Relaxed structures from a DFT study of CN adsorbed on Si-terminated Mo5Si3(110)

They can include metastable forms and reference structures, such as a clean host or a free molecule. Learned potentials proposed many of the starting structures, and made any amorphous part.

A slab (CMo30NSi24), relaxed in rev-vdW-DF2 with the first 21 atoms held:
56
Lattice="10.0396 0 0 -0.743 10.012 0 0 0 22.5" pbc="T T F"
Si 9.141 0.834 6
Si 7.344 2.503 6
Si 5.547 4.172 6
Si 3.75 5.84 6
Si 1.953 7.509 6
Si 0.156 9.178 6
Mo 6.842 0.161 7.01
Mo 1.4 1.508 7.01
Mo 3.248 3.498 7.01
Mo 7.846 4.845 7.01
Mo -0.346 6.835 7.01
Mo 4.251 8.183 7.01
Si 4.121 0.834 7.129
Si 0.527 4.172 7.129
Si 6.973 7.509 7.129
Mo 8.93 2.409 8.058
Mo 5.758 2.597 8.058
Mo 5.335 5.746 8.058
Mo 2.164 5.935 8.058
Mo 1.741 9.083 8.058
Mo 8.61 9.272 8.058
Mo 5.004 0.01 9.41
Si 0.781 0.841 9.393
Si 7.469 0.838 9.378
Si 3.867 4.164 9.38
Si 7.221 4.164 9.38
Mo -0.36 4.991 9.41
Mo 7.852 6.687 9.426
Si 0.283 7.511 9.378
Si 3.618 7.509 9.38
Mo 6.087 8.325 9.426
Mo 3.231 1.656 9.453
Mo 1.412 3.345 9.453
Mo 5.725 2.592 10.735
Mo 5.332 5.743 10.718
Mo 2.161 5.901 10.735
Mo 8.599 9.261 10.708
Mo 8.971 2.4 10.755
Mo 1.729 9.124 10.755
Mo 6.832 0.145 11.721
Mo 7.837 4.843 11.73
Mo -0.361 6.824 11.721
Mo 4.25 8.174 11.73
Si 4.189 0.773 11.784
Si 0.461 4.235 11.784
Si 6.965 7.501 11.839
Mo 1.364 1.469 11.897
Mo 3.246 3.496 11.879
Si 7.337 2.496 12.741
Si 1.946 7.501 12.741
Si 9.081 0.78 12.789
Si 5.571 4.178 12.779
Si 3.754 5.865 12.779
Si 0.105 9.114 12.789
C 2.423 2.61 13.559
N 1.758 1.894 14.251

A slab (CMo30NSi24), relaxed in rev-vdW-DF2 with the first 21 atoms held:
56
Lattice="10.0396 0 0 -0.743 10.012 0 0 0 22.5" pbc="T T F"
Si 9.141 0.834 6
Si 7.344 2.503 6
Si 5.547 4.172 6
Si 3.75 5.84 6
Si 1.953 7.509 6
Si 0.156 9.178 6
Mo 6.842 0.161 7.01
Mo 1.4 1.508 7.01
Mo 3.248 3.498 7.01
Mo 7.846 4.845 7.01
Mo -0.346 6.835 7.01
Mo 4.251 8.183 7.01
Si 4.121 0.834 7.129
Si 0.527 4.172 7.129
Si 6.973 7.509 7.129
Mo 8.93 2.409 8.058
Mo 5.758 2.597 8.058
Mo 5.335 5.746 8.058
Mo 2.164 5.935 8.058
Mo 1.741 9.083 8.058
Mo 8.61 9.272 8.058
Si 0.761 0.845 9.378
Si 7.46 0.829 9.384
Mo 3.225 1.667 9.402
Mo 1.4 3.362 9.421
Si 3.862 4.185 9.379
Si 7.214 4.173 9.38
Mo -0.361 4.996 9.425
Mo 7.851 6.693 9.416
Si 0.277 7.514 9.38
Si 3.631 7.517 9.384
Mo 6.08 8.338 9.435
Mo 4.989 0.029 9.498
Mo 8.917 2.407 10.729
Mo 5.728 2.559 10.72
Mo 5.335 5.76 10.749
Mo 2.165 5.947 10.728
Mo 1.776 9.116 10.72
Mo 8.595 9.272 10.749
Mo 1.376 1.53 11.729
Mo 3.225 3.521 11.73
Mo 7.856 4.852 11.722
Mo -0.351 6.826 11.723
Mo 6.881 0.111 11.813
Si 0.524 4.175 11.829
Si 7.029 7.457 11.801
Mo 4.303 8.148 11.814
Si 3.948 0.995 11.904
Si 7.345 2.52 12.744
Si 5.549 4.143 12.743
Si 1.937 7.507 12.744
Si 0.184 9.178 12.743
Si 9.169 0.843 12.805
Si 3.744 5.811 12.806
C 4.973 0.043 13.124
N 5.038 9.305 13.688
